Relaxed surfaces of Al2ZnS3Se (Pnma)

Miller indices refer to the conventional cell with roughly a = 6.2 Å, b = 7.4 Å, c = 12.8 Å. A slab's termination, or an adsorbate's site, needn't be the most stable one. Unless it was free, the lattice is the bulk crystal's, which may come from another functional.

A (001) slab (8 Al, 12 S, 4 Se and 4 Zn atoms), relaxed in r2SCAN+rVV10 with the first 14 atoms held:
28
Lattice="6.3291 0 0 0 7.4378 0 0 0 24.5428" pbc="T T F"
Al 1.056 3.821 10.123
Al 1.056 7.336 10.123
S 5.114 3.819 10.231
S 5.114 7.338 10.231
S 1.894 1.859 11.121
Zn 4.315 1.859 11.104
Se 2.171 5.578 11.128
Zn 1.15 1.859 13.439
S 5.059 1.859 13.422
Se 5.336 5.578 13.415
S 1.949 3.819 14.312
S 1.949 7.338 14.312
Al 4.221 3.821 14.42
Al 4.221 7.336 14.42
Se 4.36 1.859 6.841
S 4.486 5.578 7.014
Zn 2.356 5.578 7.786
S 1.287 0.124 7.886
S 1.287 3.595 7.886
Al 5.318 0.06 7.951
Al 5.318 3.659 7.951
Al 2.154 0.06 16.592
Al 2.154 3.659 16.592
S 4.451 0.124 16.657
S 4.451 3.595 16.657
Zn 5.52 5.578 16.757
S 1.322 5.578 17.529
Se 1.196 1.859 17.701
